Relaxed structures: Fm-3m NaBr(100) on Fm-3m K2Te(111)

5 cells of NaBr(100) on 3 of K2Te(111), with [001] along [10-1]; the film is strained by +1.4% and −2.4% in the plane and +0.4% along its normal. The learned potential PET-MAD placed the film on the substrate, for up to three pairs of terminations. DFT then relaxed up to 6 Å on each side of the interface, with the rest of the substrate held and the rest of the film rigid, and the same atoms of each slab alone.

The interface (35 Br, 24 K, 35 Na and 12 Te atoms), relaxed in r2SCAN+rVV10:
106
Lattice="5.7496 0 0 -2.8748 14.9378 0 0 0 50.4" pbc="T T F"
K -0.001 3.322 6.647
K 2.874 8.302 6.647
K -0.001 13.281 6.647
Te 0 0.001 7.752
Te 2.875 4.98 7.752
Te 0 9.959 7.752
K 2.883 1.669 8.966
K 0.008 6.648 8.966
K 2.883 11.627 8.966
K 0 0 11.3
K 2.875 4.979 11.3
K 0 9.959 11.3
Te 2.875 1.66 12.473
Te 0 6.639 12.473
Te 2.875 11.618 12.473
K 0 3.32 13.647
K 2.875 8.299 13.647
K 0 13.278 13.647
K 2.875 1.66 15.994
K 0 6.639 15.994
K 2.875 11.618 15.994
Te 0 3.32 17.168
Te 2.875 8.299 17.168
Te 0 13.278 17.168
K 0 0 18.341
K 2.875 4.979 18.341
K 0 9.959 18.341
K 0.015 3.337 20.704
K 2.917 8.278 20.657
K -0.063 13.301 20.703
Te 0.032 9.97 21.812
Te 2.938 4.996 21.852
Te 5.635 0.001 21.967
K 2.852 11.558 22.816
K 0.105 6.683 22.944
K 2.81 1.705 22.975
Na 2.041 14.834 25.359
Br 4.539 2.903 25.823
Br -1.233 8.82 25.887
Br 1.908 11.881 25.908
Br -0.892 14.901 25.856
Br 1.479 5.949 25.968
Na 1.643 8.928 25.986
Na -0.944 11.863 26.048
Na 1.643 3.001 26.123
Na 4.319 5.823 26.067
Na -1.068 14.87 28.843
Br 1.708 2.94 28.938
Na 4.581 2.855 28.869
Na 1.636 5.939 28.933
Br 4.514 5.875 28.932
Na -1.178 8.873 28.877
Br 1.698 8.918 28.905
Br -1.082 11.866 28.908
Na 1.796 11.93 28.908
Br 1.807 14.866 28.855
Na 1.729 2.918 31.862
Br 4.604 2.918 31.862
Br 1.729 5.905 31.862
Na 4.604 5.905 31.862
Br -1.146 8.893 31.862
Na 1.729 8.893 31.862
Na -1.146 11.88 31.862
Br 1.729 11.88 31.862
Br -1.146 14.868 31.862
Na 1.729 14.868 31.862
Br 1.729 2.918 34.82
Na 4.604 2.918 34.82
Na 1.729 5.905 34.82
Br 4.604 5.905 34.82
Na -1.146 8.893 34.82
Br 1.729 8.893 34.82
Br -1.146 11.88 34.82
Na 1.729 11.88 34.82
Na -1.146 14.868 34.82
Br 1.729 14.868 34.82
Na 1.729 2.918 37.778
Br 4.604 2.918 37.778
Br 1.729 5.905 37.778
Na 4.604 5.905 37.778
Br -1.146 8.893 37.778
Na 1.729 8.893 37.778
Na -1.146 11.88 37.778
Br 1.729 11.88 37.778
Br -1.146 14.868 37.778
Na 1.729 14.868 37.778
Br 1.734 2.916 40.719
Br 4.609 5.904 40.719
Br 1.734 8.891 40.719
Br -1.141 11.879 40.719
Br 1.734 14.866 40.719
Na 4.614 2.923 40.755
Na 1.74 5.91 40.755
Na -1.135 8.898 40.755
Na 1.74 11.886 40.755
Na -1.135 14.873 40.755
Na 1.734 2.918 43.622
Na 4.609 5.905 43.622
Na 1.734 8.893 43.622
Na -1.141 11.88 43.622
Na 1.734 14.868 43.622
Br 4.609 2.915 43.757
Br 1.734 5.902 43.757
Br -1.141 8.89 43.757
Br 1.734 11.877 43.757
Br -1.141 14.865 43.757

The strained slab of Fm-3m NaBr(100) alone (35 Br and 35 Na atoms), relaxed in r2SCAN+rVV10:
70
Lattice="5.7496 0 0 -2.8748 14.9378 0 0 0 32" pbc="T T F"
Br 4.609 2.923 7.069
Br 1.733 5.91 7.066
Br -1.14 8.898 7.065
Br 1.738 11.889 7.069
Br -1.136 14.875 7.064
Na 1.735 2.925 7.202
Na 4.607 5.918 7.205
Na 1.735 8.907 7.2
Na -1.139 11.89 7.201
Na 1.737 14.88 7.204
Br 1.734 2.925 10.102
Na 4.613 2.921 10.062
Na 1.74 5.91 10.052
Br 4.61 5.91 10.101
Na -1.143 8.9 10.059
Br 1.732 8.899 10.099
Br -1.144 11.884 10.1
Na 1.731 11.883 10.055
Na -1.143 14.873 10.058
Br 1.734 14.87 10.098
Na 1.731 2.921 13.04
Br 4.606 2.921 13.04
Br 1.731 5.909 13.04
Na 4.605 5.909 13.04
Br -1.144 8.896 13.04
Na 1.731 8.896 13.04
Na -1.144 11.884 13.04
Br 1.731 11.884 13.04
Br -1.144 14.871 13.04
Na 1.731 14.871 13.04
Br 1.731 2.921 15.998
Na 4.606 2.921 15.998
Na 1.731 5.909 15.998
Br 4.605 5.909 15.998
Na -1.144 8.896 15.998
Br 1.731 8.896 15.998
Br -1.144 11.884 15.998
Na 1.731 11.884 15.998
Na -1.144 14.871 15.998
Br 1.731 14.871 15.998
Na 1.731 2.921 18.957
Br 4.606 2.921 18.957
Br 1.731 5.909 18.957
Na 4.605 5.909 18.957
Br -1.144 8.896 18.957
Na 1.731 8.896 18.957
Na -1.144 11.884 18.957
Br 1.731 11.884 18.957
Br -1.144 14.871 18.957
Na 1.731 14.871 18.957
Br 1.736 2.919 21.897
Na 4.616 2.926 21.933
Na 1.741 5.914 21.933
Br 4.611 5.907 21.897
Na -1.133 8.901 21.933
Br 1.736 8.895 21.897
Br -1.139 11.882 21.897
Na 1.741 11.889 21.933
Na -1.133 14.877 21.933
Br 1.736 14.87 21.897
Na 1.736 2.921 24.801
Na 4.611 5.908 24.801
Na 1.736 8.896 24.801
Na -1.139 11.884 24.801
Na 1.736 14.871 24.801
Br 4.611 2.918 24.936
Br 1.736 5.905 24.936
Br -1.139 8.893 24.936
Br 1.736 11.881 24.936
Br -1.139 14.868 24.936
